Relaxed structures from a DFT study of Ti substituting for Al at the (101)[010] symmetric tilt grain boundary in θ-CuAl2

They can include metastable forms and reference structures, such as a clean host or a free molecule. Learned potentials proposed many of the starting structures, and made any amorphous part.

A periodic cell (Al111Cu56Ti), relaxed in r2SCAN with the first 28 atoms held:
168
Lattice="9.0021 -3.8423 0 6.0014 7.6847 0 0 0 26.5595" pbc="T T T"
Cu 6.043 -1.487 0
Al 4.078 0.1 0
Al 10.079 0.101 0
Al 1.006 0.968 0
Al 7.007 0.969 0
Cu 3.042 2.355 0
Cu 9.043 2.356 0
Al 7.079 3.943 0
Al 13.08 3.943 0
Al 4.006 4.811 0
Al 10.007 4.811 0
Cu 6.042 6.198 0
Al 8.067 -1.391 1.569
Al 5.066 2.451 1.569
Al 11.068 2.452 1.569
Al 8.067 6.294 1.569
Cu 8.968 -3.787 1.955
Cu 5.968 0.055 1.955
Cu 11.969 0.055 1.955
Cu 8.968 3.897 1.955
Cu 8.968 -3.787 24.604
Cu 5.968 0.055 24.604
Cu 11.969 0.055 24.604
Cu 8.968 3.897 24.604
Al 8.067 -1.391 24.991
Al 5.066 2.451 24.991
Al 11.068 2.452 24.991
Al 8.067 6.294 24.991
Al 2.102 1.589 2.366
Al 8.104 1.588 2.362
Al 5.101 5.431 2.363
Al 11.104 5.431 2.363
Al 3.967 0.081 3.496
Al 9.97 0.085 3.507
Al 6.967 3.924 3.497
Al 12.971 3.926 3.506
Cu 9.005 -2.251 3.81
Cu 6.006 1.588 3.807
Cu 12.005 1.591 3.811
Cu 9.003 5.429 3.804
Al 6.963 -0.756 4.171
Al 3.96 3.082 4.171
Al 9.963 3.086 4.169
Al 6.958 6.925 4.173
Al 2.05 1.588 5.355
Al 8.055 1.591 5.359
Al 5.052 5.432 5.357
Al 11.053 5.434 5.355
Cu 3.007 -0.765 5.685
Cu 9.009 -0.757 5.701
Cu 6.01 3.08 5.687
Cu 12.004 3.09 5.696
Al 8.05 -3.096 6.035
Al 5.057 0.737 6.029
Al 11.055 0.75 6.043
Al 8.059 4.58 6.033
Al 6.96 -0.753 7.228
Al 3.97 3.081 7.208
Al 9.964 3.088 7.242
Al 6.966 6.928 7.209
Cu 3.01 0.749 7.55
Cu 9.01 0.756 7.568
Cu 6.017 4.579 7.561
Cu 12.008 4.594 7.572
Al 3.955 -1.6 7.897
Al 9.969 -1.596 7.912
Al 6.96 2.229 7.911
Al 12.989 2.253 7.881
Al 8.046 -3.087 9.11
Al 5.035 0.748 9.107
Al 11.085 0.771 9.07
Al 8.056 4.57 9.099
Cu 3.012 2.249 9.439
Cu 6.024 6.085 9.434
Cu 5.981 -1.595 9.452
Cu 9.024 2.221 9.486
Al 2.038 -0.096 9.725
Al 8.004 -0.091 9.736
Al 5.056 3.747 9.736
Al 11.036 3.756 9.776
Al 3.886 -1.59 10.918
Al 9.887 -1.609 10.865
Al 6.904 2.229 10.915
Al 12.929 2.246 10.875
Cu 6.026 -0.074 11.328
Cu 3.081 3.802 11.279
Cu 9.03 3.767 11.333
Cu 6.026 7.602 11.304
Al 6.864 -2.522 11.682
Al 9.942 1.33 11.724
Al 3.901 1.387 11.713
Al 6.918 5.214 11.692
Cu 8.843 -2.467 13.279
Al 5.034 -1.032 13.284
Ti 10.918 -0.968 13.285
Al 7.976 -0.168 13.29
Al 1.898 -0.07 13.287
Cu 5.988 1.437 13.284
Cu 11.971 1.504 13.283
Al 14.01 2.814 13.281
Al 7.933 2.931 13.283
Al 4.873 3.697 13.287
Al 10.873 3.727 13.29
Cu 8.929 5.355 13.287
Al 9.942 1.326 14.846
Al 6.866 -2.524 14.886
Al 3.894 1.381 14.851
Al 6.916 5.21 14.878
Cu 6.025 -0.07 15.242
Cu 9.028 3.768 15.237
Cu 3.083 3.808 15.286
Cu 6.023 7.607 15.261
Al 3.884 -1.585 15.648
Al 9.881 -1.599 15.696
Al 6.906 2.233 15.651
Al 12.926 2.254 15.685
Al 2.037 -0.093 16.834
Al 8.005 -0.088 16.831
Al 5.057 3.753 16.823
Al 11.036 3.762 16.791
Cu 5.98 -1.592 17.115
Cu 9.025 2.226 17.084
Cu 3.012 2.254 17.122
Cu 6.024 6.091 17.129
Al 8.044 -3.081 17.458
Al 5.032 0.752 17.457
Al 11.082 0.773 17.493
Al 8.051 4.574 17.469
Al 3.955 -1.596 18.669
Al 9.97 -1.589 18.652
Al 6.963 2.236 18.656
Al 12.988 2.261 18.682
Cu 3.009 0.752 19.008
Cu 9.01 0.76 18.999
Cu 6.013 4.584 19.002
Cu 12.008 4.597 18.995
Al 6.966 -0.752 19.338
Al 9.966 3.092 19.327
Al 3.97 3.086 19.353
Al 6.964 6.935 19.353
Al 8.047 -3.093 20.528
Al 5.056 0.737 20.528
Al 11.053 0.753 20.522
Al 8.053 4.585 20.529
Cu 3.007 -0.76 20.878
Cu 9.01 -0.754 20.864
Cu 6.008 3.084 20.876
Cu 12.003 3.093 20.869
Al 2.046 1.59 21.202
Al 8.049 1.59 21.203
Al 5.046 5.432 21.205
Al 11.052 5.438 21.211
Al 6.965 -0.755 22.39
Al 3.96 3.084 22.39
Al 9.964 3.087 22.394
Al 6.959 6.927 22.385
Cu 9.005 -2.249 22.751
Cu 6.002 1.588 22.753
Cu 12.002 1.591 22.751
Cu 9.001 5.431 22.759
Al 3.968 0.079 23.068
Al 9.967 0.084 23.061
Al 6.965 3.924 23.066
Al 12.971 3.926 23.058
Al 2.101 1.588 24.198
Al 8.103 1.585 24.197
Al 5.097 5.431 24.198
Al 11.106 5.428 24.199

A slab (Al111Cu56Ti), relaxed in r2SCAN with the first 28 atoms held:
168
Lattice="9.0021 -3.8423 0 6.0014 7.6847 0 0 0 38.04" pbc="T T F"
Cu 5.957 0.001 16.125
Cu 11.958 0.001 16.125
Cu 8.958 3.843 16.125
Cu 14.96 3.843 16.125
Al 8.061 -1.443 16.526
Al 5.061 2.399 16.526
Al 11.062 2.399 16.526
Al 8.061 6.241 16.526
Cu 6.03 -1.553 18.077
Al 4.078 0.04 18.078
Al 10.079 0.041 18.078
Al 1.004 0.894 18.084
Al 7.005 0.895 18.084
Cu 3.03 2.289 18.077
Cu 9.031 2.29 18.077
Al 7.079 3.883 18.078
Al 13.08 3.883 18.078
Al 4.005 4.737 18.084
Al 10.006 4.737 18.084
Cu 6.03 6.132 18.077
Al 8.042 -1.456 19.645
Al 5.041 2.386 19.645
Al 11.043 2.386 19.645
Al 8.042 6.228 19.645
Cu 5.951 -0.002 20.035
Cu 11.953 -0.001 20.035
Cu 8.952 3.841 20.035
Cu 14.954 3.84 20.035
Al 7.319 -2.094 6.495
Al 4.313 1.745 6.498
Al 10.32 1.748 6.496
Al 7.313 5.587 6.497
Cu 5.97 -0.024 6.761
Cu 11.972 -0.024 6.76
Cu 8.971 3.819 6.762
Cu 14.973 3.818 6.76
Al 3.992 -1.566 7.145
Al 9.995 -1.566 7.141
Al 6.991 2.276 7.146
Al 12.996 2.276 7.143
Al 2.01 -0.077 8.304
Al 8.013 -0.078 8.303
Al 5.011 3.766 8.304
Al 11.013 3.765 8.304
Cu 5.998 -1.618 8.652
Cu 2.997 2.224 8.652
Cu 8.999 2.224 8.651
Cu 5.998 6.067 8.653
Al 8.016 -3.143 9.004
Al 5.015 0.701 9.006
Al 11.018 0.7 9.005
Al 8.016 4.542 9.006
Al 3.956 -1.641 10.179
Al 9.957 -1.641 10.178
Al 6.956 2.2 10.179
Al 12.958 2.201 10.179
Cu 2.979 0.693 10.529
Cu 8.982 0.693 10.527
Cu 5.981 4.535 10.529
Cu 11.983 4.536 10.528
Al 6.945 -0.801 10.854
Al 3.945 3.041 10.854
Al 9.946 3.041 10.854
Al 6.944 6.884 10.855
Al 8.027 -3.154 12.045
Al 5.026 0.688 12.045
Al 11.028 0.688 12.043
Al 8.028 4.53 12.044
Cu 2.982 -0.811 12.396
Cu 8.985 -0.81 12.395
Cu 5.983 3.032 12.396
Cu 11.985 3.032 12.396
Al 2.025 1.539 12.721
Al 8.026 1.539 12.719
Al 5.025 5.382 12.72
Al 11.027 5.382 12.72
Al 6.939 -0.813 13.908
Al 3.939 3.029 13.91
Al 9.94 3.03 13.908
Al 6.939 6.872 13.909
Cu 8.981 -2.308 14.27
Cu 5.982 1.534 14.27
Cu 11.983 1.534 14.27
Cu 8.982 5.376 14.27
Al 3.949 0.022 14.591
Al 9.95 0.022 14.591
Al 6.95 3.864 14.59
Al 12.95 3.865 14.591
Al 2.081 1.533 15.719
Al 8.083 1.533 15.72
Al 5.083 5.375 15.72
Al 11.084 5.375 15.72
Al 2.073 1.534 20.449
Al 5.075 5.377 20.449
Al 8.083 1.531 20.453
Al 11.083 5.374 20.452
Al 3.945 0.024 21.563
Al 9.945 0.021 21.588
Al 6.943 3.873 21.57
Al 12.947 3.867 21.586
Cu 8.978 -2.312 21.903
Cu 5.979 1.537 21.885
Cu 11.979 1.532 21.898
Cu 8.981 5.369 21.887
Al 6.94 -0.812 22.25
Al 3.931 3.024 22.25
Al 9.943 3.028 22.25
Al 6.943 6.873 22.249
Al 2.026 1.529 23.444
Al 8.026 1.533 23.419
Al 5.028 5.379 23.436
Al 11.035 5.37 23.438
Cu 2.99 -0.82 23.756
Cu 8.983 -0.825 23.796
Cu 5.982 3.034 23.763
Cu 11.986 3.025 23.786
Al 8.043 -3.167 24.137
Al 5.024 0.686 24.092
Al 11.023 0.683 24.13
Al 8.04 4.524 24.12
Al 6.907 -0.797 25.288
Al 3.958 3.02 25.293
Al 9.951 3.035 25.317
Al 6.968 6.845 25.303
Cu 2.985 0.68 25.622
Cu 8.961 0.702 25.623
Cu 5.982 4.531 25.627
Cu 11.997 4.528 25.655
Al 3.918 -1.654 25.98
Al 9.937 -1.667 26.013
Al 6.94 2.193 25.977
Al 12.937 2.177 26
Al 5.019 0.718 27.147
Al 8.04 -3.134 27.198
Al 11.004 0.685 27.172
Al 8.011 4.543 27.178
Cu 5.946 -1.646 27.494
Cu 3 2.21 27.47
Cu 8.977 2.207 27.491
Cu 5.975 6.017 27.499
Al 1.975 -0.112 27.845
Al 7.914 -0.083 27.818
Al 5.022 3.691 27.835
Al 11.016 3.69 27.865
Ti 9.859 -1.585 28.975
Al 6.926 2.209 29.018
Al 9.902 6.015 29.005
Al 12.969 2.182 29.085
Cu 5.875 -0.108 29.359
Cu 8.971 3.69 29.38
Cu 3.006 3.762 29.358
Cu 5.924 7.514 29.382
Al 6.948 -2.426 29.712
Al 3.852 1.439 29.723
Al 9.976 1.397 29.722
Al 6.924 5.217 29.744
Al 1.912 -0.069 30.84
Al 7.95 -0.068 30.813
Al 4.958 3.752 30.927
Al 10.961 3.796 30.915
Cu 5.965 1.444 31.245
Cu 8.946 -2.371 31.292
Cu 11.988 1.479 31.325
Cu 8.963 5.309 31.256
Al 4.614 -0.62 31.517
Al 10.721 -0.64 31.48
Al 7.645 3.205 31.536
Al 13.643 3.267 31.596

A slab (Al111Cu56Ti), relaxed in r2SCAN with the first 28 atoms held:
168
Lattice="9.0021 -3.8423 0 6.0014 7.6847 0 0 0 38.04" pbc="T T F"
Cu 5.957 0.001 16.125
Cu 11.958 0.001 16.125
Cu 8.958 3.843 16.125
Cu 14.96 3.843 16.125
Al 8.061 -1.443 16.526
Al 5.061 2.399 16.526
Al 11.062 2.399 16.526
Al 8.061 6.241 16.526
Cu 6.03 -1.553 18.077
Al 4.078 0.04 18.078
Al 10.079 0.041 18.078
Al 1.004 0.894 18.084
Al 7.005 0.895 18.084
Cu 3.03 2.289 18.077
Cu 9.031 2.29 18.077
Al 7.079 3.883 18.078
Al 13.08 3.883 18.078
Al 4.005 4.737 18.084
Al 10.006 4.737 18.084
Cu 6.03 6.132 18.077
Al 8.042 -1.456 19.645
Al 5.041 2.386 19.645
Al 11.043 2.386 19.645
Al 8.042 6.228 19.645
Cu 5.951 -0.002 20.035
Cu 11.953 -0.001 20.035
Cu 8.952 3.841 20.035
Cu 14.954 3.84 20.035
Al 7.311 -2.098 6.497
Al 4.314 1.748 6.497
Al 10.313 1.746 6.496
Al 7.315 5.59 6.497
Cu 5.968 -0.024 6.761
Cu 11.969 -0.024 6.759
Cu 8.969 3.818 6.76
Cu 14.97 3.819 6.76
Al 3.99 -1.567 7.144
Al 9.992 -1.566 7.141
Al 6.99 2.276 7.145
Al 12.991 2.276 7.143
Al 2.008 -0.076 8.302
Al 8.01 -0.078 8.303
Al 5.008 3.766 8.302
Al 11.01 3.764 8.303
Cu 5.995 -1.618 8.653
Cu 2.994 2.225 8.652
Cu 8.996 2.224 8.652
Cu 5.995 6.067 8.651
Al 8.013 -3.143 9.005
Al 5.013 0.7 9.005
Al 11.014 0.7 9.005
Al 8.014 4.542 9.005
Al 3.953 -1.642 10.178
Al 9.955 -1.642 10.178
Al 6.954 2.2 10.179
Al 12.955 2.2 10.178
Cu 2.977 0.693 10.527
Cu 8.979 0.692 10.528
Cu 5.978 4.535 10.527
Cu 11.979 4.534 10.528
Al 6.943 -0.802 10.855
Al 3.942 3.042 10.854
Al 9.944 3.041 10.854
Al 6.942 6.883 10.852
Al 8.026 -3.155 12.044
Al 5.024 0.688 12.044
Al 11.026 0.688 12.044
Al 8.025 4.53 12.043
Cu 2.98 -0.81 12.395
Cu 8.983 -0.811 12.395
Cu 5.982 3.032 12.395
Cu 11.983 3.032 12.396
Al 2.024 1.54 12.72
Al 8.025 1.539 12.72
Al 5.023 5.38 12.719
Al 11.023 5.38 12.719
Al 6.938 -0.813 13.908
Al 3.939 3.028 13.91
Al 9.939 3.029 13.91
Al 6.937 6.871 13.909
Cu 8.981 -2.309 14.269
Cu 5.981 1.533 14.269
Cu 11.983 1.533 14.269
Cu 8.981 5.376 14.269
Al 3.948 0.023 14.589
Al 9.949 0.021 14.59
Al 6.947 3.864 14.592
Al 12.95 3.863 14.591
Al 2.081 1.533 15.72
Al 8.083 1.533 15.719
Al 5.081 5.375 15.72
Al 11.083 5.375 15.719
Al 2.081 1.533 20.445
Al 8.08 1.532 20.45
Al 5.082 5.374 20.453
Al 11.082 5.375 20.451
Al 3.945 0.03 21.577
Al 9.951 0.027 21.57
Al 6.947 3.868 21.581
Al 12.948 3.867 21.582
Cu 8.989 -2.313 21.89
Cu 5.98 1.533 21.891
Cu 11.986 1.531 21.898
Cu 8.983 5.38 21.899
Al 6.94 -0.817 22.248
Al 3.944 3.03 22.249
Al 9.95 3.034 22.249
Al 6.944 6.876 22.254
Al 2.043 1.535 23.444
Al 8.03 1.529 23.418
Al 5.026 5.375 23.449
Al 11.04 5.367 23.442
Cu 2.992 -0.812 23.782
Cu 8.992 -0.821 23.762
Cu 5.981 3.029 23.781
Cu 11.989 3.02 23.783
Al 8.037 -3.163 24.115
Al 5.044 0.68 24.128
Al 11.048 0.672 24.125
Al 8.019 4.536 24.121
Al 6.961 -0.824 25.307
Al 3.945 3.021 25.343
Al 9.939 3.039 25.296
Al 6.948 6.87 25.332
Cu 9.004 0.695 25.608
Cu 5.96 4.543 25.647
Cu 2.998 0.676 25.655
Cu 12 4.507 25.654
Al 3.974 -1.661 25.993
Al 9.978 -1.653 25.979
Al 12.88 2.134 26.037
Al 6.95 2.194 25.961
Al 8.016 4.564 27.145
Al 8.054 -3.156 27.179
Al 5.066 0.665 27.184
Al 10.936 0.653 27.337
Cu 6.036 -1.684 27.529
Cu 3.012 2.153 27.547
Cu 8.971 2.216 27.472
Cu 5.958 6.026 27.529
Al 8.074 -0.151 27.787
Al 2.019 -0.161 27.878
Al 5.008 3.678 27.876
Al 11.011 3.66 27.869
Al 9.912 -1.652 29.039
Al 4.003 -1.614 29.023
Al 6.97 2.236 28.996
Al 12.893 2.113 29.058
Cu 8.977 3.756 29.326
Cu 6.135 -0.142 29.379
Cu 5.964 7.525 29.407
Cu 2.972 3.635 29.47
Al 6.847 -2.587 29.812
Al 4.131 1.409 29.751
Al 7.022 5.294 29.754
Ti 9.498 1.101 29.887
Al 2.077 0 30.904
Al 10.884 3.514 30.887
Al 5.07 3.769 30.933
Cu 8.955 -2.574 31.347
Cu 11.915 1.306 31.326
Cu 6.209 1.459 31.278
Cu 9.101 5.365 31.254
Al 7.755 -0.455 31.41
Al 4.9 -0.71 31.535
Al 7.821 3.263 31.512
Al 10.624 -0.828 31.585
Al 13.643 3.021 31.562
